Relaxed structures from a DFT study of these cases:
- a Se vacancy with added F near the interface of amorphous HfO2 on monolayer WSe2
- a Se vacancy near the interface of amorphous HfO2 on monolayer WSe2

They can include metastable forms and reference structures, such as a clean host or a free molecule. Learned potentials proposed many of the starting structures, and made any amorphous part.

A periodic cell (FH8Hf50O104Se31W16, charge -2, net moment 1 μB), relaxed in r2SCAN+rVV10:
210
Lattice="13.1978 0 0 0 11.4296 0 0 0 20.1295" pbc="T T T"
Se 5.238 0.717 1.338
Se 6.947 3.519 1.436
Se 3.527 3.482 1.529
Se 5.21 6.374 1.529
Se 8.584 6.384 1.505
Se 8.518 0.557 1.627
Se 11.883 0.618 1.627
Se 0.308 3.459 1.603
Se 10.263 3.454 1.556
Se 11.889 6.334 1.59
Se 1.94 6.361 1.605
Se 0.309 9.204 1.629
Se 10.264 9.222 1.601
Se 6.952 9.302 1.601
Se 1.998 0.557 1.689
Se 3.557 9.309 1.657
W 5.271 2.532 3.028
W 6.911 5.408 3.135
W 8.552 2.545 3.164
W 3.602 5.376 3.209
W 10.207 5.379 3.204
W 8.615 8.244 3.218
W 5.257 8.284 3.194
W 6.631 11.233 3.238
W 1.965 2.516 3.266
W 11.861 2.517 3.282
W 0.311 5.37 3.267
W 1.936 8.245 3.288
W 11.868 8.23 3.279
W 0.288 11.077 3.33
W 10.241 11.091 3.288
W 3.873 11.227 3.272
Se 3.692 3.403 4.839
Se 6.878 3.447 4.76
Se 8.533 6.32 4.848
Se 5.277 6.357 4.806
Se 2.085 0.6 4.928
Se 8.433 0.641 4.863
Se 0.317 3.473 4.941
Se 10.157 3.482 4.878
Se 1.975 6.311 4.916
Se 11.835 6.304 4.923
Se 3.659 9.243 4.91
Se 6.913 9.24 4.856
Se 10.206 9.185 4.941
F 5.335 0.213 5.004
Se 11.845 0.64 4.991
Se 0.308 9.167 4.976
H 2.994 5.858 6.987
H 5.91 6.67 7.016
O 5.482 3.447 7.271
H 8.515 7.101 7.278
H 0.429 0.349 7.484
O 3.581 6.111 7.719
O 0.178 10.869 7.719
O 1.001 2.076 7.762
O 10.999 2.549 7.805
O 6.193 6.33 7.882
O 8.45 7.742 8.003
Hf 6.016 1.739 8.073
O 2.864 9.389 8.203
O 4.086 0.969 8.272
O 8.016 1.378 8.469
O 13.139 5.027 8.528
O 1.084 7.674 8.544
Hf 12.737 3.14 8.595
Hf 5.042 4.728 8.707
O 11.983 8.652 8.917
O 6.082 11.152 8.95
Hf 2.452 1.894 9.069
O 3.233 3.796 9.136
O 10.732 6.394 9.051
Hf 3.029 7.525 9.115
Hf 0.707 9.66 9.101
Hf 9.968 2.045 9.332
Hf 10.062 8.259 9.312
Hf 4.125 10.49 9.279
O 5.06 8.536 9.351
Hf 6.881 7.494 9.473
O 8.809 3.766 9.614
Hf 12.789 6.692 9.566
O 5.869 2.902 9.697
O 9.912 11.246 9.694
O 2.152 11.403 9.797
O 8.167 9.212 9.871
Hf 7.848 11.243 9.889
O 11.863 1.344 10.158
O 0.906 2.934 10.215
O 6.527 5.502 10.175
O 4.107 6.043 10.22
O 11.328 3.632 10.332
Hf 9.967 5.188 10.62
O 1.672 6.246 10.603
O 2.293 9.039 10.627
O 8.847 7.035 10.739
O 13.104 10.573 10.916
Hf 7.343 3.325 11.024
Hf 2.417 4.372 10.98
O 8.402 1.458 11.102
O 3.231 2.111 11.115
O 13.161 8.022 11.202
O 10.541 9 11.224
Hf 11.223 11.141 11.276
O 11.624 6.059 11.416
O 4.313 10.768 11.354
O 6.439 7.85 11.593
O 7.085 10.509 11.694
Hf 12.694 2.662 11.766
Hf 1.748 10.977 11.835
Hf 5.273 6.076 11.895
O 8.904 4.333 12.14
Hf 1.764 7.739 12.142
Hf 8.492 8.766 12.075
O 6.315 1.925 12.327
Hf 4.411 1.295 12.44
O 0.929 4.227 12.369
O 3.812 4.671 12.379
O 6.393 4.465 12.505
O 3.867 7.807 12.462
O 0.778 1.227 12.636
O 11.25 1.302 12.597
Hf 5.323 9.381 12.604
Hf 11.741 7.658 12.666
O 9.386 10.658 12.89
Hf 7.662 0.523 13.152
O 1.41 9.48 13.163
O 11.815 3.722 13.303
O 2.975 0.162 13.366
O 9.781 8.06 13.522
O 0.469 7.083 13.595
O 5.62 11.295 13.632
O 7.205 8.951 13.722
O 11.975 9.489 13.733
O 8.606 2.244 13.816
Hf 7.866 4.215 13.948
O 3.691 2.478 13.994
Hf 0.065 5.041 14.109
O 8.001 6.22 14.124
O 5.263 6.303 14.071
Hf 10.586 2.4 14.202
O 11.463 6.195 14.16
Hf 4.267 4.364 14.432
Hf 1.868 1.514 14.465
O 2.678 5.621 14.55
O 4.857 9.003 14.621
O 0.673 3.097 14.807
Hf 10.278 9.979 14.784
O 7.685 0.028 15.144
O 10.551 0.571 15.084
O 6.228 3.855 15.058
O 9.626 4.262 15.144
Hf 6.663 7.553 15.103
Hf 0.375 9.331 15.124
Hf 9.775 6.483 15.177
Hf 3.538 7.308 15.237
O 1.18 11.248 15.438
Hf 5.614 10.759 15.593
O 2.211 8.689 15.761
O 10.18 8.313 15.993
O 11.485 2.61 16.083
O 13.168 5.141 16.115
O 11.954 10.155 16.19
O 5.212 7.134 16.419
O 2.264 2.088 16.472
O 4.197 4 16.523
O 7.955 6.86 16.472
O 13.14 7.844 16.626
O 6.669 9.392 16.633
O 6.035 1.149 16.705
O 3.983 11.099 16.799
O 8.093 2.88 16.876
Hf 0.226 3.202 16.885
Hf 11.402 0.576 17.04
Hf 8.225 0.795 17.028
O 2.967 6.561 17.032
O 9.56 10.663 16.953
Hf 6.158 3.392 17.067
O 10.209 5.837 17.106
Hf 10.087 3.735 17.251
Hf 1.922 0.131 17.399
O 0.056 1.174 17.583
Hf 12.407 6.155 17.816
Hf 1.717 7.98 17.807
O 9.943 1.664 17.915
Hf 10.624 8.998 17.865
O 6.438 5.137 18.032
Hf 3.171 3.125 18.093
O 11.898 4.118 18.127
Hf 4.714 6.454 18.227
O 1.379 9.918 18.256
O 1.377 3.767 18.366
Hf 8.123 6.419 18.358
Hf 5.024 0.526 18.49
O 7.276 0.04 18.612
O 8.809 8.407 18.64
Hf 6.971 9.422 18.635
O 5.178 2.613 18.657
O 3.063 1.137 18.784
O 0.808 6.595 18.844
O 11.381 7.528 18.822
O 11.472 10.679 18.761
O 8.992 4.573 18.914
O 6.425 7.472 18.924
O 3.591 8.032 18.947
O 3.58 4.978 19.119
O 5.152 10.062 19.112
H 4.064 8.874 19.193
H 12.314 10.612 19.232
H 2.67 5.304 19.273
H 8.511 4.002 19.533

A periodic cell (FH8Hf50O104Se31W16, charge -2, net moment 1 μB), relaxed in r2SCAN+rVV10:
210
Lattice="13.1978 0 0 0 11.4296 0 0 0 20.1295" pbc="T T T"
Se 5.35 0.642 1.344
Se 8.72 0.639 1.429
Se 2.023 0.622 1.55
Se 0.393 3.508 1.547
Se 3.675 3.464 1.53
Se 6.956 3.475 1.469
Se 10.341 3.495 1.511
Se 5.295 6.358 1.516
Se 8.657 6.369 1.49
Se 7.041 9.226 1.457
Se 10.344 9.217 1.534
Se 11.988 0.646 1.559
Se 2.046 6.369 1.588
Se 11.979 6.351 1.562
Se 0.41 9.212 1.577
Se 3.651 9.292 1.566
W 6.992 11.182 3.019
W 5.28 2.401 3.107
W 8.647 2.524 3.113
W 6.988 5.399 3.126
W 5.353 8.322 3.128
W 3.784 11.271 3.142
W 2.039 2.529 3.207
W 11.95 2.549 3.218
W 0.398 5.396 3.236
W 3.693 5.368 3.202
W 10.297 5.399 3.177
W 2.061 8.286 3.242
W 8.658 8.28 3.156
W 11.957 8.254 3.227
W 10.307 11.127 3.182
W 0.413 11.113 3.252
Se 6.947 3.417 4.736
Se 8.571 0.646 4.782
Se 10.243 3.49 4.833
Se 5.362 6.392 4.776
Se 8.614 6.354 4.809
Se 3.782 9.348 4.829
Se 6.974 9.338 4.765
Se 11.931 0.648 4.891
Se 2.144 0.653 4.891
Se 3.735 3.388 4.851
Se 0.397 3.491 4.893
Se 2.064 6.349 4.879
Se 11.923 6.341 4.89
Se 0.408 9.207 4.916
Se 10.277 9.224 4.862
F 6.002 0.763 6.246
H 2.916 5.829 7.025
H 5.854 6.63 7.027
O 5.441 3.456 7.277
H 8.475 7.092 7.289
H 0.366 0.365 7.513
O 3.533 6.117 7.714
O 0.123 10.874 7.714
O 0.932 2.094 7.778
O 10.97 2.52 7.833
O 6.15 6.306 7.893
Hf 5.965 1.651 7.957
O 8.394 7.757 7.989
O 2.805 9.394 8.197
O 3.999 0.963 8.312
O 7.989 1.355 8.499
O 13.081 5.055 8.501
Hf 12.683 3.174 8.627
O 1.03 7.685 8.553
Hf 5.011 4.683 8.731
O 11.929 8.66 8.918
O 10.67 6.41 9.035
O 6.004 11.163 9.041
Hf 2.393 1.906 9.084
O 3.155 3.807 9.146
Hf 2.985 7.524 9.107
Hf 0.652 9.67 9.11
Hf 9.909 2.022 9.35
Hf 10.001 8.278 9.311
O 4.993 8.527 9.339
Hf 4.053 10.501 9.293
Hf 6.818 7.498 9.467
O 8.767 3.751 9.611
Hf 12.725 6.707 9.565
O 5.802 2.964 9.726
O 9.874 11.214 9.729
O 2.074 11.408 9.805
O 8.104 9.211 9.866
Hf 7.797 11.246 9.899
O 0.834 2.942 10.243
O 6.488 5.537 10.199
O 4.041 6.04 10.233
O 11.756 1.35 10.271
O 11.296 3.657 10.344
Hf 9.905 5.191 10.6
O 1.606 6.255 10.614
O 2.243 9.053 10.631
O 8.788 7.043 10.73
O 13.046 10.585 10.935
Hf 7.266 3.308 11.002
Hf 2.36 4.387 10.991
O 8.373 1.448 11.128
O 3.155 2.104 11.131
O 13.105 8.038 11.205
O 10.483 8.986 11.226
Hf 11.156 11.117 11.345
O 11.559 6.08 11.404
O 4.252 10.765 11.371
O 6.372 7.861 11.587
O 7.047 10.499 11.712
Hf 12.628 2.666 11.807
Hf 1.69 11.009 11.833
Hf 5.223 6.074 11.886
O 8.856 4.354 12.125
Hf 1.707 7.752 12.133
Hf 8.431 8.75 12.069
O 6.27 1.909 12.317
Hf 4.37 1.287 12.424
O 0.87 4.251 12.389
O 3.754 4.677 12.39
O 6.322 4.446 12.513
O 3.801 7.811 12.473
Hf 5.262 9.375 12.61
O 0.743 1.252 12.663
O 11.241 1.256 12.735
Hf 11.68 7.665 12.66
O 9.36 10.669 12.884
Hf 7.625 0.526 13.134
O 1.347 9.508 13.169
O 2.934 0.167 13.369
O 11.775 3.72 13.353
O 9.724 8.05 13.509
O 0.429 7.111 13.617
O 5.588 11.297 13.639
O 7.136 8.935 13.716
O 11.891 9.533 13.68
O 8.545 2.252 13.812
Hf 7.838 4.229 13.914
O 3.676 2.475 13.991
Hf 0.032 5.056 14.134
O 7.969 6.229 14.091
O 5.219 6.307 14.062
Hf 10.521 2.406 14.25
O 11.433 6.2 14.159
Hf 4.269 4.359 14.42
Hf 1.859 1.534 14.465
O 2.658 5.593 14.586
O 4.782 8.999 14.632
O 0.679 3.135 14.839
Hf 10.205 10.033 14.788
O 6.226 3.871 15.064
O 9.593 4.263 15.141
Hf 6.631 7.534 15.094
Hf 0.32 9.394 15.062
O 7.705 11.345 15.118
Hf 9.74 6.488 15.158
O 10.236 0.649 15.284
Hf 3.485 7.286 15.25
O 1.193 11.242 15.441
Hf 5.622 10.723 15.573
O 2.052 8.596 15.773
O 10.147 8.342 15.941
O 11.913 10.291 16.047
O 11.494 2.6 16.098
O 13.143 5.188 16.159
O 7.94 6.815 16.44
O 5.178 7.099 16.407
O 2.271 2.079 16.475
O 4.207 3.98 16.52
O 6.061 1.127 16.644
O 6.688 9.326 16.578
O 12.884 8.005 16.818
O 3.993 11.071 16.796
Hf 8.295 0.773 16.942
O 8.12 2.854 16.863
Hf 0.232 3.214 16.897
Hf 11.393 0.577 17.131
Hf 6.184 3.391 17.059
O 10.204 5.833 17.096
O 2.936 6.576 17.066
O 9.6 10.6 17.145
Hf 10.081 3.724 17.258
Hf 1.948 0.139 17.398
O 0.074 1.186 17.596
Hf 1.677 8 17.828
Hf 10.807 8.906 17.789
Hf 12.368 6.114 17.909
O 9.957 1.68 17.986
O 6.437 5.128 18.036
Hf 3.202 3.117 18.084
O 11.89 4.09 18.167
Hf 4.728 6.472 18.23
Hf 8.161 6.419 18.331
O 1.381 9.946 18.3
Hf 5.079 0.501 18.44
O 1.405 3.772 18.364
O 7.305 0.045 18.538
O 5.213 2.587 18.64
O 8.875 8.354 18.575
Hf 7.089 9.418 18.551
O 11.707 10.558 18.71
O 3.106 1.127 18.774
O 8.99 4.554 18.913
O 0.803 6.605 18.873
O 11.284 7.416 18.931
O 6.458 7.485 18.883
O 3.592 8.079 18.907
H 12.636 10.45 18.979
O 3.605 4.975 19.12
H 4.101 8.912 19.125
O 5.243 10.049 19.077
H 2.686 5.294 19.233
H 8.481 3.979 19.503

A periodic cell (FH8Hf50O104Se31W16, charge -1), relaxed in r2SCAN+rVV10:
210
Lattice="13.1978 0 0 0 11.4296 0 0 0 20.1295" pbc="T T T"
Se 5.271 0.669 1.378
Se 3.589 3.469 1.535
Se 6.949 3.506 1.453
Se 5.246 6.367 1.527
Se 8.611 6.38 1.514
Se 8.575 0.584 1.581
Se 11.908 0.614 1.629
Se 0.34 3.467 1.589
Se 10.29 3.465 1.55
Se 11.919 6.34 1.593
Se 1.976 6.358 1.598
Se 0.342 9.207 1.619
Se 10.284 9.221 1.593
Se 3.599 9.303 1.641
Se 6.978 9.295 1.593
Se 2.012 0.579 1.652
W 5.303 2.482 3.053
W 6.939 5.403 3.142
W 8.583 2.542 3.161
W 3.636 5.374 3.206
W 10.238 5.382 3.207
W 5.288 8.281 3.187
W 8.629 8.254 3.219
W 6.767 11.249 3.215
W 1.998 2.517 3.254
W 11.892 2.527 3.271
W 0.343 5.372 3.26
W 11.898 8.239 3.275
W 1.98 8.25 3.278
W 0.343 11.08 3.318
W 10.242 11.093 3.28
W 3.825 11.228 3.266
Se 3.721 3.399 4.841
Se 6.906 3.437 4.772
Se 8.562 6.322 4.849
Se 5.303 6.354 4.807
Se 6.93 9.261 4.836
F 5.328 0.201 4.926
Se 2.094 0.624 4.939
Se 8.485 0.668 4.88
Se 0.35 3.477 4.932
Se 10.192 3.484 4.877
Se 2.005 6.312 4.907
Se 11.869 6.312 4.92
Se 3.691 9.247 4.89
Se 10.23 9.19 4.94
Se 11.876 0.636 4.961
Se 0.347 9.174 4.97
H 5.858 6.673 7.028
H 2.909 5.805 7.06
O 5.464 3.447 7.271
H 8.498 7.069 7.291
H 0.393 0.371 7.515
O 3.555 6.114 7.713
O 0.149 10.881 7.716
O 0.97 2.095 7.77
O 11.003 2.516 7.828
O 6.159 6.324 7.882
O 8.42 7.736 7.989
Hf 5.991 1.744 8.094
O 2.838 9.398 8.196
O 4.056 0.978 8.271
O 7.995 1.37 8.467
O 13.123 5.054 8.505
O 1.06 7.686 8.549
Hf 12.718 3.176 8.616
Hf 5.012 4.726 8.716
O 11.958 8.658 8.913
O 6.056 11.153 8.942
O 10.704 6.404 9.035
Hf 2.424 1.902 9.076
O 3.196 3.807 9.142
Hf 3.007 7.535 9.12
Hf 0.676 9.671 9.107
Hf 10.031 8.27 9.301
O 5.03 8.539 9.339
Hf 4.1 10.495 9.275
Hf 9.951 2.027 9.353
Hf 6.852 7.487 9.47
O 8.793 3.753 9.606
Hf 12.758 6.708 9.564
O 5.835 2.904 9.705
O 9.892 11.218 9.716
O 2.121 11.41 9.793
O 8.13 9.203 9.853
Hf 7.83 11.234 9.882
O 0.866 2.929 10.235
O 6.505 5.487 10.175
O 4.091 6.054 10.217
O 11.78 1.341 10.269
O 11.32 3.647 10.331
Hf 9.941 5.192 10.6
O 1.651 6.255 10.61
O 2.267 9.051 10.629
O 8.807 7.032 10.719
O 13.075 10.584 10.927
Hf 7.324 3.327 11.021
Hf 2.378 4.376 10.996
O 8.398 1.454 11.099
O 3.199 2.112 11.117
O 13.134 8.032 11.203
O 10.505 8.982 11.216
O 4.295 10.772 11.348
Hf 11.182 11.11 11.342
O 11.589 6.073 11.405
O 6.404 7.845 11.579
O 7.071 10.502 11.686
Hf 12.656 2.654 11.806
Hf 1.721 11.001 11.828
Hf 5.245 6.07 11.895
O 8.875 4.346 12.121
Hf 1.732 7.75 12.14
Hf 8.458 8.745 12.065
O 6.297 1.911 12.296
Hf 4.395 1.292 12.428
O 0.892 4.245 12.382
O 3.774 4.683 12.387
O 6.354 4.448 12.511
O 3.834 7.811 12.454
Hf 5.288 9.372 12.6
O 0.773 1.248 12.654
O 11.267 1.248 12.731
Hf 11.706 7.662 12.663
O 9.377 10.666 12.875
Hf 7.647 0.522 13.128
O 1.373 9.505 13.167
O 11.795 3.715 13.341
O 2.961 0.165 13.362
O 9.746 8.046 13.5
O 0.447 7.106 13.613
O 5.612 11.297 13.625
O 7.156 8.935 13.703
O 11.913 9.532 13.676
O 8.564 2.253 13.794
Hf 7.854 4.226 13.934
O 3.694 2.479 13.988
Hf 0.048 5.053 14.133
O 7.986 6.227 14.097
O 5.235 6.307 14.066
Hf 10.542 2.406 14.246
O 11.45 6.197 14.156
Hf 4.274 4.363 14.436
Hf 1.879 1.53 14.467
O 2.672 5.606 14.587
O 4.804 9.002 14.624
O 0.696 3.129 14.833
Hf 10.227 10.037 14.788
O 6.236 3.875 15.067
O 9.613 4.261 15.136
Hf 6.646 7.54 15.095
Hf 0.338 9.395 15.069
O 7.715 11.356 15.111
Hf 9.758 6.492 15.159
O 10.255 0.651 15.274
Hf 3.503 7.295 15.262
O 1.211 11.244 15.441
Hf 5.631 10.734 15.568
O 2.073 8.605 15.779
O 10.164 8.347 15.938
O 11.929 10.294 16.047
O 11.508 2.602 16.096
O 13.16 5.186 16.153
O 7.955 6.831 16.445
O 5.198 7.112 16.416
O 2.285 2.083 16.478
O 4.218 3.981 16.526
O 6.072 1.131 16.645
O 6.696 9.343 16.583
O 12.907 8.005 16.81
O 4.005 11.076 16.796
Hf 8.302 0.778 16.944
O 8.129 2.862 16.86
Hf 0.247 3.216 16.897
Hf 11.404 0.581 17.129
Hf 6.194 3.397 17.07
O 10.219 5.836 17.09
O 2.957 6.588 17.077
O 9.609 10.606 17.134
Hf 10.097 3.727 17.258
Hf 1.953 0.144 17.406
O 0.085 1.188 17.596
Hf 1.689 8.007 17.837
Hf 10.807 8.913 17.794
Hf 12.381 6.122 17.902
O 9.965 1.684 17.982
O 6.45 5.139 18.041
Hf 3.211 3.119 18.095
O 11.904 4.096 18.163
Hf 4.742 6.486 18.243
Hf 8.172 6.429 18.336
O 1.389 9.95 18.307
Hf 5.083 0.5 18.439
O 1.416 3.776 18.368
O 7.313 0.052 18.543
O 5.226 2.587 18.649
O 8.882 8.369 18.587
Hf 7.091 9.429 18.553
O 11.706 10.565 18.714
O 3.113 1.128 18.783
O 9.01 4.568 18.915
O 0.81 6.611 18.875
O 11.293 7.42 18.927
O 6.473 7.495 18.908
O 3.596 8.078 18.943
H 12.633 10.458 18.991
O 3.626 4.979 19.124
O 5.251 10.055 19.091
H 2.708 5.298 19.245
H 4.102 8.912 19.159
H 8.504 3.989 19.504

A periodic cell (FH8Hf50O104Se31W16, charge -1), relaxed in r2SCAN+rVV10:
210
Lattice="13.1978 0 0 0 11.4296 0 0 0 20.1295" pbc="T T T"
Se 5.328 0.654 1.368
Se 8.666 0.612 1.488
Se 3.685 3.455 1.544
Se 6.965 3.484 1.473
Se 10.339 3.483 1.529
Se 5.298 6.352 1.528
Se 8.655 6.376 1.517
Se 7.032 9.255 1.507
Se 2.036 0.601 1.573
Se 11.974 0.632 1.576
Se 0.401 3.487 1.566
Se 11.973 6.342 1.573
Se 2.041 6.358 1.595
Se 0.401 9.201 1.59
Se 10.332 9.212 1.558
Se 3.646 9.267 1.563
W 5.347 2.426 3.112
W 8.635 2.527 3.136
W 6.986 5.395 3.149
W 5.343 8.31 3.148
W 6.906 11.198 3.096
W 2.061 2.509 3.223
W 11.95 2.533 3.236
W 0.398 5.385 3.245
W 3.693 5.365 3.215
W 10.296 5.391 3.195
W 11.951 8.243 3.245
W 8.651 8.283 3.192
W 10.299 11.115 3.214
W 3.81 11.191 3.156
W 2.057 8.273 3.256
W 0.406 11.098 3.268
Se 8.559 0.646 4.807
Se 3.76 3.385 4.849
Se 6.967 3.43 4.772
Se 8.615 6.347 4.83
Se 5.354 6.381 4.796
Se 6.952 9.323 4.805
Se 2.156 0.62 4.889
Se 11.932 0.639 4.915
Se 0.409 3.476 4.902
Se 10.248 3.481 4.852
Se 2.059 6.336 4.892
Se 11.925 6.327 4.905
Se 0.403 9.195 4.933
Se 10.278 9.216 4.894
Se 3.776 9.307 4.86
F 5.988 0.801 6.225
H 5.802 6.67 7.053
H 2.817 5.731 7.169
O 5.448 3.469 7.269
H 8.482 7.058 7.319
H 0.372 0.373 7.532
O 3.525 6.114 7.703
O 0.132 10.874 7.702
O 0.934 2.101 7.774
O 10.977 2.521 7.83
O 6.128 6.325 7.897
Hf 5.965 1.662 7.964
O 8.396 7.748 7.991
O 2.815 9.401 8.188
O 4 0.973 8.306
O 7.992 1.36 8.488
O 13.09 5.063 8.484
Hf 12.685 3.185 8.631
O 1.037 7.691 8.55
Hf 5.011 4.69 8.736
O 11.933 8.663 8.914
O 10.674 6.414 9.032
O 6.007 11.169 9.028
Hf 2.394 1.914 9.086
O 3.154 3.818 9.139
Hf 2.993 7.535 9.112
Hf 0.653 9.673 9.112
Hf 10.005 8.282 9.315
O 4.994 8.535 9.34
Hf 4.055 10.509 9.29
Hf 9.912 2.027 9.35
Hf 6.821 7.503 9.475
O 8.773 3.757 9.607
Hf 12.73 6.712 9.562
O 5.804 2.965 9.719
O 9.877 11.219 9.728
O 2.075 11.414 9.802
O 8.106 9.215 9.86
Hf 7.801 11.25 9.893
O 0.835 2.948 10.244
O 6.496 5.535 10.196
O 4.05 6.047 10.234
O 11.752 1.358 10.281
O 11.304 3.668 10.339
Hf 9.91 5.197 10.6
O 1.612 6.26 10.612
O 2.249 9.057 10.624
O 8.793 7.049 10.733
O 13.049 10.593 10.933
Hf 7.27 3.319 10.999
Hf 2.363 4.39 10.996
O 8.376 1.456 11.121
O 3.159 2.117 11.129
O 13.11 8.046 11.2
O 10.487 8.991 11.227
Hf 11.158 11.122 11.349
O 11.564 6.088 11.402
O 4.254 10.775 11.367
O 6.376 7.865 11.586
O 7.053 10.505 11.706
Hf 12.63 2.672 11.812
Hf 1.694 11.019 11.832
Hf 5.226 6.079 11.888
O 8.859 4.357 12.123
Hf 1.711 7.758 12.131
Hf 8.435 8.758 12.07
O 6.275 1.919 12.312
Hf 4.374 1.298 12.422
O 0.873 4.257 12.393
O 3.757 4.685 12.393
O 6.327 4.453 12.515
O 3.804 7.818 12.469
Hf 5.263 9.382 12.602
O 0.749 1.262 12.665
O 11.25 1.255 12.749
Hf 11.686 7.671 12.659
O 9.365 10.677 12.883
Hf 7.63 0.535 13.127
O 1.352 9.517 13.168
O 2.939 0.178 13.368
O 11.779 3.725 13.358
O 9.73 8.061 13.512
O 0.434 7.117 13.615
O 5.592 11.307 13.628
O 7.137 8.943 13.713
O 11.896 9.542 13.675
O 8.551 2.258 13.813
Hf 7.845 4.234 13.912
O 3.682 2.483 13.993
Hf 0.035 5.063 14.138
O 7.976 6.236 14.089
O 5.221 6.315 14.062
O 11.437 6.208 14.16
Hf 10.526 2.41 14.257
Hf 4.274 4.367 14.423
Hf 1.865 1.543 14.465
O 2.664 5.601 14.594
O 4.782 9.008 14.627
O 0.686 3.144 14.847
Hf 10.214 10.04 14.785
O 6.233 3.882 15.068
O 9.599 4.271 15.147
Hf 6.632 7.537 15.083
Hf 0.327 9.409 15.056
O 7.706 11.347 15.114
Hf 9.745 6.498 15.158
O 10.218 0.659 15.308
Hf 3.486 7.296 15.253
O 1.203 11.25 15.444
Hf 5.627 10.732 15.557
O 2.047 8.601 15.781
O 10.15 8.354 15.943
O 11.918 10.308 16.041
O 11.502 2.603 16.106
O 13.146 5.198 16.166
O 7.94 6.83 16.437
O 5.181 7.111 16.406
O 2.28 2.085 16.48
O 4.215 3.991 16.528
O 6.067 1.139 16.633
O 6.688 9.334 16.571
O 12.877 8.018 16.837
O 4.003 11.075 16.796
Hf 8.307 0.78 16.931
O 8.128 2.862 16.873
Hf 0.237 3.225 16.903
Hf 11.398 0.582 17.144
Hf 6.191 3.395 17.058
O 10.201 5.846 17.105
O 2.941 6.586 17.075
O 9.605 10.604 17.174
Hf 10.09 3.731 17.26
Hf 1.948 0.148 17.402
O 0.082 1.193 17.605
Hf 1.679 8.009 17.834
Hf 10.817 8.91 17.791
Hf 12.37 6.125 17.917
O 9.964 1.69 17.998
O 6.445 5.133 18.043
Hf 3.21 3.12 18.084
O 11.895 4.101 18.176
Hf 4.734 6.477 18.224
Hf 8.169 6.425 18.32
O 1.388 9.956 18.317
Hf 5.085 0.502 18.417
O 1.415 3.774 18.375
O 7.306 0.052 18.53
Hf 7.098 9.424 18.524
O 5.223 2.584 18.646
O 8.877 8.358 18.591
O 11.733 10.554 18.714
O 3.115 1.128 18.781
O 8.999 4.564 18.925
O 0.807 6.615 18.886
O 11.285 7.423 18.948
O 6.462 7.495 18.895
O 3.602 8.084 18.922
H 12.675 10.436 18.94
O 3.614 4.98 19.133
H 4.12 8.918 19.119
O 5.259 10.062 19.1
H 2.691 5.296 19.22
H 8.464 3.973 19.472
